Relaxed point defects in Sr4Ga8Ge15 (R3)

Each is one defect in a periodic cell, named by the atoms that it adds and removes. Nearby atoms may have rearranged, and its site needn't be the most stable one. Unless it was free, the lattice is the bulk crystal's, which may come from another functional.

One interstitial Sr atom (Ga16Ge30Sr9, charge +2), loosely relaxed in r2SCAN+rVV10:
55
Lattice="7.5483 4.358 6.1686 -7.5483 4.358 6.1686 0 -8.716 6.1686" pbc="T T T"
Ge 1.489 1.816 2.585
Ge -2.184 0.207 2.668
Ga 0.145 -0.097 3.361
Ga 1.829 -3.278 4.57
Sr -1.662 -3.075 4.615
Ga 1.879 3.24 4.598
Ga -3.703 -0.004 4.658
Sr -1.832 2.998 4.679
Sr 3.48 0.105 4.76
Ge 0.768 -5.45 5.03
Ge 4.305 3.491 5.016
Ge 0.014 -0.146 5.818
Ge -2.325 -0.367 6.648
Ge 0.912 2.004 6.553
Ge 1.432 -1.99 6.672
Ga -4.766 2.654 7.084
Ga 4.876 2.592 7.271
Ge -4.345 5.13 7.27
Ga -0.039 -5.528 7.362
Ge -3.789 -4.307 7.709
Ge 5.634 -1.105 7.703
Ge -2.738 1.655 8
Ga -0.817 3.206 7.973
Sr 2.505 4.148 8.015
Ga -2.369 -2.361 8.097
Ga 3.209 -1.065 8.144
Ge 2.849 1.321 8.111
Ge -0.064 -3.241 8.188
Ge -6.587 2.097 8.651
Sr -0.044 -0.026 9.219
Ga -5.274 -4.48 9.703
Ga 6.508 -2.091 9.809
Ge -2.941 -1.438 10.299
Ge -3.296 1.01 10.328
Ge 0.061 3.235 10.276
Ge 0.722 -3.246 10.547
Ge 2.657 -1.705 10.461
Ge 2.393 2.323 10.453
Ge 2.338 6.371 10.864
Ge 0.035 5.522 11.087
Ge -4.844 -2.602 11.215
Ge 4.666 -2.784 11.31
Ga -1.534 2.073 11.729
Ga -1.139 -2.045 11.806
Ga 2.293 0.336 11.845
Ge -0.2 0.265 12.571
Ge -0.818 5.432 13.435
Ge 5.155 -2.049 13.623
Sr 1.296 -1.93 13.617
Sr -3.638 -0.197 13.73
Ge -1.91 -3.262 13.828
Sr 1.599 3.04 14.004
Ge -0.183 0.174 15.097
Ga -1.487 -1.834 15.852
Sr -0.005 -0.005 18.49

One interstitial Ga atom (Ga17Ge30Sr8, charge +1), loosely relaxed in r2SCAN+rVV10:
55
Lattice="7.5483 4.358 6.1686 -7.5483 4.358 6.1686 0 -8.716 6.1686" pbc="T T T"
Sr -0.001 -0.027 0.034
Ge 1.424 1.742 2.647
Ga -0.019 -0.087 3.392
Ga 1.916 3.184 4.64
Sr -1.558 -3.098 4.742
Sr -1.947 2.858 4.886
Ge -5.182 1.995 4.971
Ge 4.349 3.457 4.957
Ge -0.032 0.009 5.841
Ge 1.426 -1.796 6.595
Ge 0.928 2.173 6.637
Ge -2.372 -0.307 6.652
Ga -0.027 -5.549 7.319
Ge 6.615 1.169 7.342
Ga -4.753 2.712 7.298
Ga 4.715 2.778 7.291
Ge -4.309 5.169 7.35
Ge -3.71 -4.372 7.715
Ge -1.858 5.391 7.727
Sr 2.8 -4.262 7.918
Ga 3.249 -0.844 8.049
Ge -0.099 -3.158 8.101
Ga -2.406 -2.314 8.107
Ge -2.718 1.641 8.142
Ge 2.805 1.563 8.097
Ga -0.784 3.185 8.11
Ge -6.648 2.112 8.755
Ge 5.199 4.668 8.792
Sr 0.036 0.002 9.226
Ga -5.085 -4.654 9.749
Ga 6.682 -2.168 9.739
Ga -1.377 6.851 9.752
Ge 2.801 -1.706 10.332
Ge 0.871 -3.263 10.434
Ge -2.786 -1.518 10.387
Ge 2.453 2.318 10.426
Ge 0.121 3.196 10.388
Ge -3.163 0.909 10.481
Sr -3.838 4.313 10.735
Ga -5.622 1.07 10.768
Ga 3.78 4.36 10.777
Ge 4.781 -2.83 11.188
Ge -4.712 -2.708 11.223
Ge -6.626 -1.156 11.172
Ge 0.076 5.486 11.21
Ga -0.901 -2.214 11.815
Ga 2.526 0.239 11.808
Ga -1.346 1.88 11.897
Ge 0.207 0.054 12.611
Ge 5.238 -2.039 13.516
Sr 1.55 3.215 13.65
Ga -1.995 -0.609 13.653
Sr 1.905 -2.906 13.85
Ge -1.866 3.259 13.89
Ge 0.142 0.062 15.123

One interstitial Ga atom (Ga17Ge30Sr8, charge +3), relaxed in r2SCAN+rVV10:
55
Lattice="7.5483 4.358 6.1686 -7.5483 4.358 6.1686 0 -8.716 6.1686" pbc="T T T"
Ge 0.823 -2.219 2.618
Ge 1.576 1.793 2.596
Ge -2.293 0.408 2.684
Ga 0.053 0.009 3.367
Ga 1.903 3.21 4.642
Sr -2.158 3.059 4.981
Ge 4.321 3.519 5.077
Ge 0.03 -0.005 5.829
Sr 7.528 4.322 6.175
Ge 1.594 -1.758 6.594
Ge -2.318 -0.363 6.587
Ge 0.874 2.19 6.631
Ga 0.199 -5.526 7.227
Ge 6.578 1.188 7.341
Ga -4.832 2.584 7.264
Ge -4.298 5.066 7.293
Ge -2.201 -6.301 7.382
Ga 4.737 2.839 7.382
Ge -3.743 -4.396 7.71
Ge 5.652 -1.08 7.742
Ge -1.832 5.347 7.754
Ga -2.246 -2.457 7.906
Ge 0.132 -3.193 7.991
Ga 3.229 -0.648 8.12
Ge -2.771 1.516 8.114
Ga -0.863 3.123 8.122
Ge 2.738 1.724 8.166
Sr 3.512 -3.772 8.501
Sr 0.05 -0.003 9.233
Ga 6.667 -2.173 9.716
Ge -2.706 -1.73 10.182
Ge 0.888 -3.25 10.385
Ge -3.156 0.723 10.442
Ge -0.058 3.18 10.433
Ge 2.751 -1.537 10.476
Ge 2.309 2.403 10.499
Sr 5.558 1.199 10.578
Sr -3.684 4.335 10.7
Ga -5.669 1.058 10.766
Ga 3.762 4.374 10.781
Ge -4.721 -2.865 11.062
Ge -6.56 -1.236 11.053
Ge 2.228 6.269 11.091
Ge -0.089 5.494 11.172
Ge 4.78 -2.704 11.269
Ga -0.817 -2.273 11.857
Ga 2.327 0.349 11.944
Ga -1.471 1.821 11.938
Ga -3.121 -1.288 12.644
Ge -0.016 -0.064 12.698
Sr 2.198 -3.359 13.671
Sr 1.586 3.315 13.683
Ge -0.098 -0.012 15.113
Ga 2.269 -0.439 15.794
Ga -1.533 -1.827 15.879

One interstitial Ga atom (Ga17Ge30Sr8, charge -1), loosely relaxed in r2SCAN+rVV10:
55
Lattice="7.5483 4.358 6.1686 -7.5483 4.358 6.1686 0 -8.716 6.1686" pbc="T T T"
Ge 1.522 1.786 2.662
Ga -0.045 0.003 3.379
Ga -3.77 0.036 4.62
Ga 1.964 3.233 4.68
Sr -2.051 3.008 4.887
Ge -5.217 2.019 4.969
Ge -0.028 0.067 5.825
Ge 1.803 -1.513 6.281
Ga -0.305 -2.988 6.404
Ge -2.354 -0.325 6.676
Ge 0.871 2.246 6.65
Ga 0.075 -5.615 7.304
Ge 6.634 1.223 7.283
Ga -4.775 2.728 7.301
Ga 4.707 2.834 7.282
Sr 3.008 -4.119 7.996
Ga -2.459 -2.349 8.097
Ga 3.285 -0.732 8.07
Ge -2.745 1.624 8.147
Ge 2.735 1.666 8.126
Ga -0.862 3.228 8.112
Ge -6.696 2.191 8.743
Ge 5.174 4.742 8.771
Ge -0.526 -3.772 8.899
Sr 0.04 -0.172 9.156
Ga -5.146 -4.631 9.707
Sr 5.233 1.032 10.253
Ge 2.849 -1.552 10.365
Ge -2.71 -1.549 10.41
Ge 0.007 3.225 10.398
Ge -3.16 0.847 10.471
Ge 2.323 2.421 10.463
Sr -3.519 4.288 10.477
Ge 1.023 -3.174 10.703
Ga -5.606 1.067 10.654
Ge 4.381 -5.197 11.12
Ge -6.57 -1.153 11.131
Ge 0.011 5.547 11.146
Ge 4.8 -2.757 11.16
Ge -4.667 -2.72 11.184
Ga -0.878 -2.094 11.947
Ga 2.311 0.326 11.876
Ga -1.418 1.886 11.905
Sr -7.537 -4.337 12.33
Ge 0.025 0.079 12.675
Ge -4.28 -3.532 13.486
Ge 5.262 -1.984 13.452
Sr 1.567 3.267 13.702
Ge 3.772 -0.01 13.83
Ge -1.848 -3.246 13.884
Sr 1.817 -2.912 13.941
Ge -1.837 3.295 13.886
Ge 0.069 0.065 15.106
Ga -1.406 -1.763 15.816
Ga -0.82 2.21 15.912

One interstitial Ga atom (Ga17Ge30Sr8, charge -3), loosely relaxed in r2SCAN+rVV10:
55
Lattice="7.5483 4.358 6.1686 -7.5483 4.358 6.1686 0 -8.716 6.1686" pbc="T T T"
Ga -0.04 -0.026 3.301
Sr -1.376 2.845 4.311
Ga 1.879 3.215 4.561
Ge 0.76 -5.465 4.838
Sr -1.622 -3.154 4.782
Ge 4.286 3.463 4.964
Sr 3.881 0.114 5.21
Ge 0.009 -0.059 5.777
Ge 1.432 -1.911 6.626
Ge -2.337 -0.392 6.557
Ge 0.887 2.149 6.606
Ga -4.831 2.459 7.128
Ga 0.002 -5.484 7.184
Ga 4.681 2.773 7.277
Ge 6.52 1.119 7.352
Ge 5.565 -1.153 7.72
Sr 3.934 -4.275 7.98
Ge -2.753 1.577 7.986
Ga -0.89 3.217 7.996
Ge -0.062 -3.227 8.111
Ga -2.4 -2.389 8.053
Ge 2.732 1.571 8.123
Ga 3.126 -0.87 8.18
Ge -4.24 4.603 8.339
Ge 1.442 -6.867 8.671
Ge -6.733 2.144 8.693
Ge 5.122 4.668 8.721
Sr -0.108 -0.037 9.23
Ga -5.205 -4.548 9.698
Ga 6.568 -2.252 9.683
Ga -1.516 6.822 9.704
Ge -2.922 -1.468 10.249
Ge -3.268 0.963 10.333
Ge -0.036 3.171 10.333
Ge 2.67 -1.703 10.445
Ge 2.33 2.358 10.436
Ge 0.744 -3.254 10.469
Ga -5.71 1.113 10.705
Ga 3.736 4.389 10.748
Ge 2.185 6.303 10.923
Ge 4.714 -2.798 11.204
Ge -0.153 5.45 11.194
Ga -3.704 -4.268 11.772
Ga -1.109 -2.114 11.79
Ga -1.486 1.856 11.827
Ge -4.654 -1.971 11.873
Ga 2.291 0.295 11.854
Sr -7.358 -4.304 12.3
Ge -0.058 0.035 12.644
Ge 5.22 -1.984 13.453
Ge -1.943 -3.258 13.831
Sr 1.637 -2.777 13.756
Ge 3.737 -0.021 13.833
Sr 1.517 3.083 13.813
Ge -0.034 -0.059 15.094

One interstitial Ga atom (Ga17Ge30Sr8, charge +2, atomic moments summing to 0.6 μB), relaxed in r2SCAN+rVV10:
55
Lattice="7.5483 4.358 6.1686 -7.5483 4.358 6.1686 0 -8.716 6.1686" pbc="T T T"
Ge 1.573 1.785 2.603
Ge -2.28 0.391 2.687
Ga 0.061 -0.012 3.382
Ga 1.908 3.196 4.651
Sr -2.152 3.061 4.968
Ge 4.324 3.513 5.081
Ge 0.037 -0.021 5.834
Sr 7.542 4.333 6.183
Ge 1.58 -1.789 6.599
Ge -2.312 -0.372 6.589
Ge 0.877 2.178 6.634
Ga -4.819 2.588 7.236
Ga 0.187 -5.532 7.261
Ge 6.583 1.184 7.339
Ge -4.304 5.069 7.273
Ge -2.195 -6.312 7.395
Ga 4.737 2.833 7.387
Ge -3.732 -4.395 7.708
Ge 5.637 -1.081 7.734
Ge -1.844 5.365 7.748
Ga -2.242 -2.455 7.931
Ge 0.12 -3.205 8.024
Ga 3.222 -0.667 8.125
Ge -2.754 1.542 8.082
Ga -0.85 3.138 8.114
Ge 2.745 1.708 8.166
Sr 3.483 -3.778 8.523
Ge -6.698 2.131 8.77
Sr 0.033 -0.007 9.231
Ga 6.657 -2.175 9.721
Ge -2.731 -1.682 10.187
Ge 0.872 -3.255 10.41
Ge -3.186 0.77 10.408
Ge -0.037 3.184 10.429
Ge 2.742 -1.546 10.485
Ge 2.326 2.391 10.499
Sr 5.601 1.141 10.616
Sr -3.703 4.271 10.644
Ga -5.652 1.048 10.759
Ga 3.77 4.367 10.78
Ge -4.749 -2.827 11.056
Ge -6.601 -1.205 11.081
Ge 2.244 6.282 11.066
Ge -0.073 5.499 11.171
Ge 4.777 -2.715 11.276
Ga -0.831 -2.239 11.863
Ga -1.473 1.822 11.919
Ga 2.327 0.343 11.951
Ga -3.139 -1.262 12.643
Ge -0.014 -0.032 12.691
Sr 2.211 -3.331 13.655
Sr 1.562 3.3 13.677
Ge -0.078 -0.006 15.112
Ga 2.281 -0.412 15.786
Ga -1.523 -1.826 15.877

One interstitial Ge atom (Ga16Ge31Sr8, charge +2), loosely relaxed in r2SCAN+rVV10:
55
Lattice="7.5483 4.358 6.1686 -7.5483 4.358 6.1686 0 -8.716 6.1686" pbc="T T T"
Sr -0.004 -0.015 0.053
Ge 1.428 1.766 2.639
Ga -0.01 -0.072 3.394
Sr 3.6 -0.078 4.56
Ga 1.915 3.193 4.626
Sr -1.578 -3.069 4.715
Sr -1.918 2.833 4.864
Ge -5.165 1.995 4.966
Ge 4.333 3.473 4.988
Ge -0.031 0.012 5.845
Ge 1.419 -1.797 6.606
Ge 0.945 2.17 6.628
Ge -2.369 -0.295 6.659
Ga -0.011 -5.533 7.323
Ge 6.612 1.184 7.336
Ga -4.756 2.715 7.291
Ga 4.712 2.781 7.311
Ge -4.344 5.174 7.329
Ge -2.29 -6.387 7.36
Ge -3.71 -4.373 7.703
Ge 5.673 -1.076 7.714
Ge -1.91 5.344 7.748
Sr 2.876 -4.259 7.858
Ge -0.083 -3.162 8.106
Ga -2.396 -2.32 8.093
Ga 3.244 -0.835 8.058
Ge 2.801 1.569 8.117
Ge -2.721 1.657 8.149
Ga -0.755 3.17 8.11
Ge -6.65 2.125 8.753
Ge 5.207 4.67 8.805
Sr 0.038 -0.002 9.219
Ga -5.084 -4.684 9.724
Ga 6.655 -2.128 9.743
Ga -1.407 6.82 9.821
Ge 2.796 -1.712 10.332
Ge 0.878 -3.261 10.428
Ge -2.817 -1.524 10.363
Ge 2.434 2.317 10.447
Ge 0.114 3.207 10.394
Ge -3.175 0.908 10.479
Ga -5.636 1.076 10.765
Ga 3.781 4.352 10.786
Ge 4.78 -2.82 11.202
Ge -4.746 -2.715 11.191
Ge -6.643 -1.144 11.169
Ge 0.106 5.491 11.218
Ga -0.948 -2.249 11.783
Ga 2.515 0.223 11.809
Ga -1.381 1.922 11.882
Ge 0.168 0.116 12.598
Ge -1.867 -0.76 13.733
Sr 1.599 3.273 13.713
Sr 2.055 -3.019 13.759
Ge 0.133 0.116 15.13

One interstitial Ge atom (Ga16Ge31Sr8, charge +4), relaxed in r2SCAN+rVV10:
55
Lattice="7.5483 4.358 6.1686 -7.5483 4.358 6.1686 0 -8.716 6.1686" pbc="T T T"
Ge 1.563 1.791 2.611
Ge -2.287 0.374 2.683
Ga 0.064 -0.012 3.366
Ga 1.91 3.227 4.631
Sr 3.805 0.129 4.743
Sr -2.072 2.978 4.892
Ge 4.319 3.538 5.08
Ge 0.028 -0.017 5.832
Sr 7.526 4.324 6.184
Ge 1.58 -1.773 6.608
Ge -2.323 -0.365 6.599
Ge 0.893 2.181 6.611
Ga -4.824 2.543 7.199
Ga 0.178 -5.528 7.25
Ge 6.592 1.183 7.327
Ge -4.335 5.027 7.335
Ge -2.213 -6.315 7.405
Ga 4.741 2.82 7.373
Ge -3.74 -4.394 7.708
Ge 5.653 -1.07 7.741
Ge -1.843 5.354 7.806
Ga -2.237 -2.467 7.912
Ge 0.132 -3.201 8.001
Ga 3.22 -0.663 8.139
Ge -2.766 1.545 8.089
Ga -0.841 3.115 8.091
Ge 2.742 1.717 8.165
Sr 3.634 -3.769 8.432
Ge -6.7 2.138 8.75
Sr 0.056 -0.008 9.226
Ga 6.64 -2.146 9.741
Ge -2.741 -1.636 10.174
Ge 0.876 -3.265 10.375
Ge -3.171 0.797 10.416
Ge -0.061 3.19 10.417
Ge 2.735 -1.571 10.473
Ge 2.306 2.397 10.497
Sr 5.609 1.243 10.562
Ga -5.671 1.086 10.755
Ga 3.765 4.355 10.779
Ge -4.775 -2.818 11.019
Ge 2.237 6.266 11.038
Ge -6.599 -1.183 11.079
Ge -0.079 5.501 11.159
Ge 4.764 -2.701 11.287
Ga -0.798 -2.231 11.871
Ga 2.351 0.339 11.925
Ga -1.469 1.837 11.923
Ge -3.167 -1.505 12.64
Ge 0.007 -0.038 12.708
Sr 2.198 -3.393 13.694
Sr 1.559 3.217 13.729
Ge -0.112 0.023 15.121
Ga 2.264 -0.436 15.776
Ga -1.526 -1.804 15.903

One interstitial Ge atom (Ga16Ge31Sr8, charge -2), loosely relaxed in r2SCAN+rVV10:
55
Lattice="7.5483 4.358 6.1686 -7.5483 4.358 6.1686 0 -8.716 6.1686" pbc="T T T"
Ge 0.679 -2.312 2.649
Ge 1.416 1.787 2.639
Ga -0.146 -0.041 3.3
Sr -1.491 3.041 4.326
Ga 1.928 3.192 4.601
Ge -5.239 1.982 5.039
Sr -1.199 -3.088 5.197
Ge 1.854 -1.094 5.773
Ge -0.241 0.147 5.762
Sr 7.449 4.334 6.189
Ge 0.837 2.216 6.628
Ge -2.498 -0.396 6.685
Ge 6.495 1.152 7.233
Ga 4.586 2.737 7.204
Ga -0.007 -5.575 7.341
Ge 1.92 -3.052 7.344
Ga -4.91 2.633 7.405
Ge -4.395 5.087 7.394
Ge 5.572 -1.096 7.639
Ge -1.906 5.369 7.745
Ge -3.793 -4.385 7.76
Ga 3.171 -0.924 8.096
Ge 2.693 1.512 8.088
Ge -2.826 1.576 8.134
Ga -0.923 3.145 8.063
Ga -2.438 -2.387 8.197
Ge -0.198 -3.391 8.454
Ge 5.053 4.639 8.691
Sr 0.03 -0.141 9.124
Ga 6.638 -2.098 9.685
Ga -5.197 -4.68 9.795
Ge 0.038 3.134 10.342
Ge 2.374 2.299 10.42
Ge -2.766 -1.62 10.475
Ge 2.687 -1.609 10.499
Ge -3.168 0.807 10.456
Sr -3.195 4.378 10.559
Ge 0.89 -3.247 10.728
Ga -5.571 1 10.81
Ga 3.712 4.343 10.758
Ge 4.332 -5.211 11.048
Ge 4.736 -2.754 11.114
Ge -0.002 5.45 11.135
Ge -6.673 -1.199 11.171
Ge -4.764 -2.768 11.266
Ga -1.411 1.857 11.869
Ga -0.902 -2.178 11.991
Ga 2.328 0.314 11.952
Ge 0.003 0.023 12.699
Ge 5.178 -2.034 13.439
Sr 1.41 3.262 13.586
Sr -3.137 -0.418 13.703
Sr 1.913 -2.988 13.974
Ge 0.034 0.066 15.142
Ga -1.355 -1.834 15.855

One interstitial Ge atom (Ga16Ge31Sr8, charge +1, atomic moments summing to 0.4 μB), loosely relaxed in r2SCAN+rVV10:
55
Lattice="7.5483 4.358 6.1686 -7.5483 4.358 6.1686 0 -8.716 6.1686" pbc="T T T"
Sr -0.003 -0.017 0.045
Ge 1.43 1.751 2.647
Ga -0.015 -0.083 3.399
Sr 3.678 -0.056 4.548
Ga -3.769 0.002 4.619
Ga 1.935 3.188 4.619
Sr -1.613 -3.075 4.694
Sr -1.886 2.858 4.854
Ge 0.901 -5.503 5.015
Ge -5.157 2.011 4.97
Ge 4.349 3.462 5.007
Ge -0.035 0.018 5.847
Ge 1.418 -1.787 6.596
Ge 0.945 2.18 6.624
Ge -2.378 -0.295 6.665
Ga -0.021 -5.542 7.338
Ge 6.63 1.165 7.332
Ga -4.745 2.734 7.293
Ga 4.721 2.761 7.328
Ge -2.297 -6.388 7.36
Ge -3.705 -4.364 7.7
Sr 2.847 -4.266 7.825
Ge -1.901 5.373 7.775
Ge -0.084 -3.169 8.115
Ga -2.39 -2.316 8.102
Ga 3.235 -0.842 8.057
Ge 2.796 1.56 8.12
Ge -2.716 1.668 8.146
Ga -0.754 3.189 8.115
Ge -6.644 2.122 8.746
Ge 5.205 4.661 8.807
Sr 0.031 -0.002 9.217
Ga -5.099 -4.674 9.717
Ga 6.65 -2.127 9.757
Ga -1.393 6.837 9.829
Ge 2.791 -1.713 10.339
Ge 0.861 -3.285 10.424
Ge -2.81 -1.522 10.375
Ge 2.438 2.322 10.443
Ge 0.1 3.201 10.403
Ge -3.185 0.906 10.477
Ga -5.644 1.08 10.764
Ge 4.771 -2.819 11.208
Ge -4.749 -2.713 11.185
Ge 0.117 5.482 11.214
Ga -0.939 -2.224 11.796
Ga 2.552 0.237 11.798
Ga -1.379 1.885 11.886
Ge 0.169 0.056 12.57
Ge -4.333 -3.523 13.497
Sr 2.05 -2.974 13.716
Sr 1.542 3.167 13.699
Ge -1.908 -0.709 13.764
Ge -1.88 3.267 13.887
Ge 0.134 0.13 15.122

One interstitial Ge atom (Ga16Ge31Sr8, charge +3, atomic moments summing to 0.6 μB), relaxed in r2SCAN+rVV10:
55
Lattice="7.5483 4.358 6.1686 -7.5483 4.358 6.1686 0 -8.716 6.1686" pbc="T T T"
Ge 1.557 1.776 2.617
Ge -2.28 0.363 2.683
Ga 0.065 -0.035 3.381
Ga 1.913 3.215 4.628
Sr 3.801 0.102 4.731
Sr -2.08 2.978 4.892
Ge 4.319 3.534 5.079
Ge 0.026 -0.034 5.834
Sr 7.535 4.333 6.188
Ge 1.565 -1.8 6.609
Ge -2.322 -0.374 6.608
Ge 0.89 2.17 6.605
Ga -4.816 2.543 7.189
Ga 0.175 -5.538 7.28
Ge 6.594 1.179 7.326
Ge -4.334 5.026 7.322
Ge -2.204 -6.323 7.409
Ga 4.739 2.817 7.374
Ge -3.731 -4.396 7.702
Ge 5.635 -1.072 7.733
Ge -1.849 5.371 7.81
Ga -2.235 -2.469 7.937
Ge 0.122 -3.215 8.029
Ga 3.211 -0.676 8.142
Ge -2.753 1.563 8.073
Ga -0.833 3.125 8.087
Ge 2.743 1.703 8.155
Sr 3.613 -3.767 8.439
Ge -6.682 2.124 8.741
Sr 0.043 -0.012 9.223
Ga 6.632 -2.154 9.741
Ge -2.754 -1.595 10.18
Ge 0.866 -3.265 10.395
Ge -3.201 0.839 10.399
Ge -0.035 3.197 10.413
Ge 2.729 -1.574 10.474
Ge 2.325 2.387 10.488
Sr 5.643 1.233 10.586
Ga -5.661 1.071 10.757
Ga 3.768 4.354 10.781
Ge -4.791 -2.795 11.018
Ge 2.251 6.282 11.027
Ge -6.631 -1.169 11.098
Ge -0.064 5.507 11.161
Ge 4.762 -2.711 11.288
Ga -0.801 -2.197 11.881
Ga 2.347 0.336 11.927
Ga -1.473 1.845 11.902
Ge -3.179 -1.495 12.64
Ge 0.005 0.002 12.693
Sr 2.213 -3.381 13.675
Sr 1.522 3.191 13.716
Ge -0.08 0.027 15.113
Ga 2.284 -0.419 15.769
Ga -1.508 -1.797 15.901

Sr in place of one Ga atom (Ga15Ge30Sr9, charge +1), relaxed in r2SCAN+rVV10:
54
Lattice="7.5483 4.358 6.1686 -7.5483 4.358 6.1686 0 -8.716 6.1686" pbc="T T T"
Ge 1.505 1.799 2.638
Ga 0.067 -0.067 3.374
Ga 1.939 3.253 4.623
Sr -1.77 2.642 4.72
Sr -1.608 -3.195 4.82
Sr 3.559 0.032 4.753
Ge 0.834 -5.478 5.006
Ge 4.374 3.516 5.006
Ge 0.061 -0.004 5.833
Sr -7.504 4.331 6.165
Ge 1.504 -1.835 6.646
Ge -2.28 -0.399 6.607
Ge 0.99 2.182 6.625
Ga -4.729 2.673 7.219
Ga 4.768 2.739 7.279
Ge -4.319 5.164 7.309
Ge -2.246 -6.396 7.416
Ga 0.067 -5.533 7.359
Ge 5.65 -1.114 7.727
Ge -3.639 -4.377 7.761
Ga -2.175 -2.412 8.104
Ga 3.246 -0.824 8.127
Ge -2.695 1.599 8.063
Ge 2.837 1.58 8.111
Ga -0.765 3.141 8.06
Sr 3.305 -4.136 8.227
Ge 0.119 -3.21 8.168
Ge -2.096 5.135 8.288
Ge -6.628 2.124 8.72
Ge 5.26 4.602 8.772
Sr 0.103 0.043 9.148
Ge -3.762 -1.213 9.503
Ga -5.13 -4.658 9.722
Ga 6.631 -2.164 9.742
Ge 2.765 -1.677 10.416
Ge -3.201 1.01 10.446
Ge 2.46 2.326 10.415
Ge 0.09 3.157 10.387
Ge 0.806 -3.243 10.564
Ga -5.659 1.113 10.771
Ga 3.825 4.318 10.758
Ge 0.088 5.503 11.144
Ge 2.411 6.324 11.059
Ge -4.813 -2.696 11.178
Ge 4.775 -2.783 11.273
Sr -1.791 -1.897 11.84
Ga 2.574 0.301 11.864
Ga -1.366 1.818 11.917
Ge 0.302 0.19 12.712
Sr 1.518 3.328 13.441
Ge -0.914 5.501 13.487
Sr 1.91 -2.893 13.777
Ge 0.092 0.053 15.065
Ga -1.425 -1.798 15.904

Sr in place of one Ga atom (Ga15Ge30Sr9, charge +3), loosely relaxed in r2SCAN+rVV10:
54
Lattice="7.5483 4.358 6.1686 -7.5483 4.358 6.1686 0 -8.716 6.1686" pbc="T T T"
Ge 1.442 1.763 2.649
Ga 0.016 -0.126 3.354
Sr -1.665 -3.095 4.622
Sr -1.702 2.629 4.585
Ga 1.925 3.239 4.594
Sr 3.538 0.115 4.893
Ge -5.112 1.97 4.899
Ge 0.868 -5.5 5.02
Ge 0.03 -0.04 5.819
Sr -7.508 4.328 6.153
Ge -2.313 -0.362 6.568
Ge 0.997 2.147 6.594
Ge 1.446 -1.871 6.661
Ga -4.747 2.68 7.248
Ga 4.74 2.705 7.207
Ge -2.285 -6.435 7.374
Ga 0.002 -5.53 7.38
Ge -4.341 5.153 7.392
Ge -3.671 -4.392 7.706
Ge 5.653 -1.112 7.737
Ga -2.334 -2.364 7.998
Ge -2.676 1.619 8.021
Ga -0.766 3.155 7.975
Sr 3.261 -4.206 8.143
Ga 3.224 -0.876 8.123
Ge 2.834 1.534 8.09
Ge -0.002 -3.204 8.21
Ge -2.156 5.052 8.493
Ge -6.652 2.08 8.692
Ge 5.214 4.553 8.718
Sr 0.085 0.037 9.191
Ga -5.059 -4.656 9.75
Ga 6.645 -2.142 9.757
Ge -3.519 -1.206 9.8
Ge 0.088 3.157 10.349
Ge 2.757 -1.718 10.385
Ge -3.184 1.089 10.422
Ge 2.457 2.306 10.388
Ge 0.793 -3.252 10.554
Ga 3.802 4.315 10.725
Ga -5.689 1.086 10.76
Ge 4.363 -5.206 11.11
Ge 0.104 5.52 11.079
Ge 4.767 -2.804 11.24
Ge -4.771 -2.725 11.241
Ga 2.586 0.273 11.799
Ga -1.342 1.835 11.948
Sr -1.691 -2.053 12.098
Ge 0.329 0.172 12.723
Ge -0.917 5.48 13.41
Sr 1.638 3.274 13.528
Sr 2.004 -3.048 13.796
Ge 0.185 0.09 15.08
Ga -1.396 -1.718 15.844

Sr in place of one Ga atom (Ga15Ge30Sr9, charge -1), relaxed in r2SCAN+rVV10:
54
Lattice="7.5483 4.358 6.1686 -7.5483 4.358 6.1686 0 -8.716 6.1686" pbc="T T T"
Ge 1.476 1.779 2.645
Ga 0.075 -0.118 3.362
Ga -3.711 -0.006 4.567
Sr -1.553 2.6 4.58
Ga 2.008 3.225 4.619
Sr -1.653 -3.163 4.748
Sr 3.49 0.035 4.871
Ge -5.116 2.007 4.854
Ge 0.82 -5.427 5.096
Ge 0.07 -0.014 5.838
Sr -7.466 4.328 6.142
Ge -2.277 -0.372 6.599
Ge 1.016 2.194 6.622
Ge 1.482 -1.858 6.68
Ga -4.71 2.69 7.178
Ga 4.783 2.722 7.245
Ge -2.26 -6.391 7.408
Ga 0.04 -5.511 7.418
Ge -3.645 -4.353 7.717
Ge 5.646 -1.11 7.722
Ge -2.671 1.65 8.028
Ga -0.753 3.211 8.012
Ga -2.191 -2.4 8.079
Ge 2.852 1.57 8.12
Sr 3.267 -4.204 8.187
Ge 0.103 -3.21 8.234
Ga 3.233 -0.848 8.157
Ge -2.238 5.073 8.55
Ge -6.595 2.093 8.697
Ge 5.267 4.581 8.743
Sr 0.038 0.072 9.184
Ge -3.712 -1.22 9.548
Ga -5.104 -4.584 9.712
Ga 6.665 -2.105 9.766
Ge 2.751 -1.689 10.442
Ge -3.185 1.039 10.42
Ge 2.463 2.357 10.421
Ge 0.089 3.175 10.36
Ge 0.841 -3.308 10.592
Ga -5.647 1.115 10.778
Ge 4.44 -5.2 11.134
Ge 0.096 5.53 11.106
Ge -4.833 -2.637 11.201
Ge 4.796 -2.764 11.255
Sr -1.79 -2.114 11.915
Ga 2.496 0.322 11.867
Ga -1.336 1.798 11.917
Ge 0.212 0.018 12.638
Ge -0.88 5.492 13.447
Ge -4.349 -3.532 13.478
Sr 1.395 3.068 13.541
Sr 1.807 -2.735 13.771
Ge 0.12 0.155 15.054
Ga -1.336 -1.681 15.798
